Relaxed structures from a DFT study of CCHC adsorbed on Rh(111) precovered with 4.0 C per nm²

They can include metastable forms and reference structures, such as a clean host or a free molecule. Learned potentials proposed many of the starting structures, and made any amorphous part.

A slab (C7HRh64), relaxed in rev-vdW-DF2 with the first 32 atoms held:
72
Lattice="10.7803 0 0 -5.3901 9.336 0 0 0 22.5" pbc="T T F"
Rh 0 1.556 6
Rh 2.695 1.556 6
Rh 5.39 1.556 6
Rh 8.085 1.556 6
Rh -1.347 3.89 6
Rh 1.347 3.89 6
Rh 4.043 3.89 6
Rh 6.738 3.89 6
Rh -2.695 6.224 6
Rh 0 6.224 6
Rh 2.695 6.224 6
Rh 5.39 6.224 6
Rh -4.043 8.558 6
Rh -1.348 8.558 6
Rh 1.348 8.558 6
Rh 4.043 8.558 6
Rh 1.347 0.778 8.2
Rh 4.043 0.778 8.2
Rh 6.738 0.778 8.2
Rh 9.433 0.778 8.2
Rh 0 3.112 8.2
Rh 2.695 3.112 8.2
Rh 5.39 3.112 8.2
Rh 8.085 3.112 8.2
Rh -1.347 5.446 8.2
Rh 1.347 5.446 8.2
Rh 4.043 5.446 8.2
Rh 6.738 5.446 8.2
Rh -2.695 7.78 8.2
Rh 0 7.78 8.2
Rh 2.695 7.78 8.2
Rh 5.39 7.78 8.2
Rh 5.371 9.334 10.348
Rh 2.705 0.004 10.351
Rh 1.363 2.321 10.381
Rh 4.063 2.345 10.369
Rh 6.723 2.318 10.366
Rh 9.423 2.321 10.353
Rh -2.688 4.667 10.365
Rh -0.003 4.676 10.375
Rh 2.7 4.673 10.358
Rh 5.378 4.673 10.355
Rh -4.034 6.986 10.367
Rh -1.345 7.019 10.357
Rh 1.35 7.005 10.382
Rh 4.041 7.006 10.422
Rh -0.006 9.326 10.405
Rh 2.698 9.322 10.365
Rh 5.38 1.562 12.52
Rh -4.038 8.492 12.52
Rh 0.012 1.585 12.606
Rh 2.694 1.589 12.584
Rh 8.073 1.597 12.61
Rh -1.346 3.826 12.562
Rh 1.25 3.85 12.598
Rh 6.823 3.836 12.602
Rh -2.701 6.162 12.601
Rh 0.022 6.199 12.61
Rh 5.415 6.247 12.609
Rh 2.679 6.278 12.615
Rh 1.296 8.54 12.628
Rh 4.037 3.873 12.738
Rh -1.361 8.605 12.838
Rh 4.087 8.567 12.867
C 2.534 4.716 13.638
C 7.93 0.068 13.703
C 5.544 4.693 13.656
C -1.346 6.86 13.693
C 0.197 0.141 13.897
C 2.553 0.182 13.892
C -4.005 9.075 14.612
H -3.987 8.362 15.443

A slab (C7HRh64), relaxed in rev-vdW-DF2 with the first 32 atoms held:
72
Lattice="10.7803 0 0 -5.3901 9.336 0 0 0 22.5" pbc="T T F"
Rh 0 1.556 6
Rh 2.695 1.556 6
Rh 5.39 1.556 6
Rh 8.085 1.556 6
Rh -1.347 3.89 6
Rh 1.347 3.89 6
Rh 4.043 3.89 6
Rh 6.738 3.89 6
Rh -2.695 6.224 6
Rh 0 6.224 6
Rh 2.695 6.224 6
Rh 5.39 6.224 6
Rh -4.043 8.558 6
Rh -1.348 8.558 6
Rh 1.348 8.558 6
Rh 4.043 8.558 6
Rh 1.347 0.778 8.2
Rh 4.043 0.778 8.2
Rh 6.738 0.778 8.2
Rh 9.433 0.778 8.2
Rh 0 3.112 8.2
Rh 2.695 3.112 8.2
Rh 5.39 3.112 8.2
Rh 8.085 3.112 8.2
Rh -1.347 5.446 8.2
Rh 1.347 5.446 8.2
Rh 4.043 5.446 8.2
Rh 6.738 5.446 8.2
Rh -2.695 7.78 8.2
Rh 0 7.78 8.2
Rh 2.695 7.78 8.2
Rh 5.39 7.78 8.2
Rh -1.355 7.006 10.345
Rh 5.386 9.32 10.345
Rh 2.689 0 10.39
Rh 5.389 -0.001 10.371
Rh 8.085 0.015 10.398
Rh 1.362 2.343 10.37
Rh 4.036 2.327 10.372
Rh 6.738 2.347 10.401
Rh 9.42 2.346 10.354
Rh -2.696 4.685 10.359
Rh 0.002 4.674 10.354
Rh 2.707 4.661 10.361
Rh 5.382 4.665 10.367
Rh 1.352 7.018 10.379
Rh 4.042 7.001 10.352
Rh 6.728 7.006 10.366
Rh 0.018 1.643 12.54
Rh 1.31 3.938 12.543
Rh 1.323 8.57 12.532
Rh 5.448 1.502 12.629
Rh -1.326 3.905 12.633
Rh 4.042 3.905 12.604
Rh -2.751 6.234 12.606
Rh 0.041 6.183 12.606
Rh 2.629 6.17 12.605
Rh 5.431 6.18 12.596
Rh -4.043 8.557 12.609
Rh -1.321 8.587 12.608
Rh 6.737 3.899 12.655
Rh 4.017 8.557 12.695
Rh 2.639 1.519 12.853
Rh 8.086 1.515 12.928
C 4.03 6.879 13.637
C -1.344 7.009 13.616
C 4.14 2.364 13.666
C 8.106 3.295 13.78
C 1.178 0.634 13.926
C 9.606 0.695 13.949
C 0.016 1.101 14.645
H 0.041 1.814 15.474

A slab (C7HRh64), relaxed in rev-vdW-DF2 with the first 32 atoms held:
72
Lattice="10.7803 0 0 -5.3901 9.336 0 0 0 22.5" pbc="T T F"
Rh 0 1.556 6
Rh 2.695 1.556 6
Rh 5.39 1.556 6
Rh 8.085 1.556 6
Rh -1.347 3.89 6
Rh 1.347 3.89 6
Rh 4.043 3.89 6
Rh 6.738 3.89 6
Rh -2.695 6.224 6
Rh 0 6.224 6
Rh 2.695 6.224 6
Rh 5.39 6.224 6
Rh -4.043 8.558 6
Rh -1.348 8.558 6
Rh 1.348 8.558 6
Rh 4.043 8.558 6
Rh 1.347 0.778 8.2
Rh 4.043 0.778 8.2
Rh 6.738 0.778 8.2
Rh 9.433 0.778 8.2
Rh 0 3.112 8.2
Rh 2.695 3.112 8.2
Rh 5.39 3.112 8.2
Rh 8.085 3.112 8.2
Rh -1.347 5.446 8.2
Rh 1.347 5.446 8.2
Rh 4.043 5.446 8.2
Rh 6.738 5.446 8.2
Rh -2.695 7.78 8.2
Rh 0 7.78 8.2
Rh 2.695 7.78 8.2
Rh 5.39 7.78 8.2
Rh 2.713 0.013 10.345
Rh 10.761 0.007 10.34
Rh 1.341 2.318 10.391
Rh 4.071 2.346 10.372
Rh 6.734 2.334 10.358
Rh 9.423 2.341 10.356
Rh 0.002 4.677 10.362
Rh 2.684 4.685 10.382
Rh 5.384 4.661 10.355
Rh 8.084 4.665 10.389
Rh -1.339 7.012 10.41
Rh 1.337 6.997 10.357
Rh 4.034 7.02 10.389
Rh 6.744 6.972 10.353
Rh 0 9.324 10.39
Rh 2.694 9.328 10.389
Rh -2.701 6.212 12.515
Rh -4.031 8.47 12.502
Rh 5.336 1.508 12.606
Rh 8.141 1.519 12.599
Rh 0.014 1.564 12.611
Rh 2.688 1.589 12.627
Rh -1.398 3.849 12.596
Rh 1.371 3.842 12.61
Rh 3.961 3.878 12.63
Rh 2.733 6.244 12.605
Rh 5.376 6.267 12.591
Rh 1.35 8.621 12.605
Rh 6.735 3.898 12.74
Rh -1.412 8.582 12.727
Rh 4.094 8.586 12.741
Rh -0.042 6.249 12.751
C 6.745 2.172 13.646
C -0.034 4.527 13.658
C 5.254 4.763 13.677
C 1.451 7.103 13.667
C 0.153 0.088 13.873
C 2.55 0.102 13.887
C -4.04 9.019 14.59
H -4.043 8.302 15.418

A slab (C7HRh64), relaxed in rev-vdW-DF2 with the first 32 atoms held:
72
Lattice="10.7803 0 0 -5.3901 9.336 0 0 0 22.5" pbc="T T F"
Rh 0 1.556 6
Rh 2.695 1.556 6
Rh 5.39 1.556 6
Rh 8.085 1.556 6
Rh -1.347 3.89 6
Rh 1.347 3.89 6
Rh 4.043 3.89 6
Rh 6.738 3.89 6
Rh -2.695 6.224 6
Rh 0 6.224 6
Rh 2.695 6.224 6
Rh 5.39 6.224 6
Rh -4.043 8.558 6
Rh -1.348 8.558 6
Rh 1.348 8.558 6
Rh 4.043 8.558 6
Rh 1.347 0.778 8.2
Rh 4.043 0.778 8.2
Rh 6.738 0.778 8.2
Rh 9.433 0.778 8.2
Rh 0 3.112 8.2
Rh 2.695 3.112 8.2
Rh 5.39 3.112 8.2
Rh 8.085 3.112 8.2
Rh -1.347 5.446 8.2
Rh 1.347 5.446 8.2
Rh 4.043 5.446 8.2
Rh 6.738 5.446 8.2
Rh -2.695 7.78 8.2
Rh 0 7.78 8.2
Rh 2.695 7.78 8.2
Rh 5.39 7.78 8.2
Rh 4.028 2.349 10.335
Rh 0.003 9.324 10.35
Rh 2.69 0.011 10.373
Rh 8.094 0.002 10.35
Rh 10.773 0.004 10.358
Rh 1.35 2.337 10.364
Rh 6.755 2.34 10.367
Rh 9.434 2.323 10.39
Rh -0.007 4.674 10.387
Rh 2.691 4.671 10.354
Rh 5.392 4.666 10.406
Rh 8.076 4.662 10.382
Rh -1.343 7 10.379
Rh 1.356 6.993 10.368
Rh 4.058 7.004 10.39
Rh 6.735 6.992 10.372
Rh 5.434 1.514 12.504
Rh -0.015 6.265 12.542
Rh 5.411 6.26 12.522
Rh 2.701 1.542 12.61
Rh 0.049 1.619 12.616
Rh 8.095 1.593 12.603
Rh -1.317 3.884 12.64
Rh 1.296 3.875 12.605
Rh -2.675 6.297 12.632
Rh 2.7 6.276 12.599
Rh -3.977 8.521 12.611
Rh 1.275 8.503 12.596
Rh 4.058 3.904 12.709
Rh 4.063 8.544 12.713
Rh -1.347 8.561 12.736
Rh 6.691 3.869 12.912
C 7.95 0.039 13.629
C 0.15 0.047 13.667
C 2.592 4.736 13.655
C -2.603 4.757 13.709
C 4.016 0.889 13.889
C 5.226 2.948 13.956
C 4.979 1.687 14.614
H 5.614 1.289 15.413

A slab (C4Rh64), relaxed in rev-vdW-DF2 with the first 32 atoms held:
68
Lattice="10.7803 0 0 -5.3901 9.336 0 0 0 22.5" pbc="T T F"
Rh 0 1.556 6
Rh 2.695 1.556 6
Rh 5.39 1.556 6
Rh 8.085 1.556 6
Rh -1.347 3.89 6
Rh 1.347 3.89 6
Rh 4.043 3.89 6
Rh 6.738 3.89 6
Rh -2.695 6.224 6
Rh 0 6.224 6
Rh 2.695 6.224 6
Rh 5.39 6.224 6
Rh -4.043 8.558 6
Rh -1.348 8.558 6
Rh 1.348 8.558 6
Rh 4.043 8.558 6
Rh 1.347 0.778 8.2
Rh 4.043 0.778 8.2
Rh 6.738 0.778 8.2
Rh 9.433 0.778 8.2
Rh 0 3.112 8.2
Rh 2.695 3.112 8.2
Rh 5.39 3.112 8.2
Rh 8.085 3.112 8.2
Rh -1.347 5.446 8.2
Rh 1.347 5.446 8.2
Rh 4.043 5.446 8.2
Rh 6.738 5.446 8.2
Rh -2.695 7.78 8.2
Rh 0 7.78 8.2
Rh 2.695 7.78 8.2
Rh 5.39 7.78 8.2
Rh 4.042 2.338 10.348
Rh 8.08 0.001 10.373
Rh 1.35 2.345 10.365
Rh 6.727 2.342 10.372
Rh 9.428 2.337 10.363
Rh -2.693 4.671 10.369
Rh -0.002 4.671 10.364
Rh 2.708 4.666 10.375
Rh 5.386 4.661 10.377
Rh -1.351 7 10.352
Rh 1.348 7.008 10.38
Rh 4.039 6.998 10.354
Rh 6.733 7.004 10.379
Rh -2.688 9.332 10.369
Rh 0.003 9.327 10.369
Rh 5.388 9.326 10.362
Rh 0.021 1.539 12.541
Rh 1.302 3.895 12.543
Rh -4.061 8.594 12.52
Rh 1.355 8.588 12.53
Rh 2.608 1.525 12.605
Rh 5.428 1.511 12.601
Rh 4.038 3.92 12.603
Rh -2.746 6.219 12.603
Rh 0.043 6.176 12.608
Rh 2.639 6.189 12.611
Rh 5.431 6.196 12.622
Rh -1.348 8.601 12.6
Rh 4.047 8.631 12.604
Rh 8.081 1.498 12.677
Rh -1.294 3.867 12.656
Rh 6.725 3.924 12.666
C 4.026 2.303 13.58
C -1.352 7.009 13.592
C 4.027 7.021 13.595
C 8.097 3.112 13.679
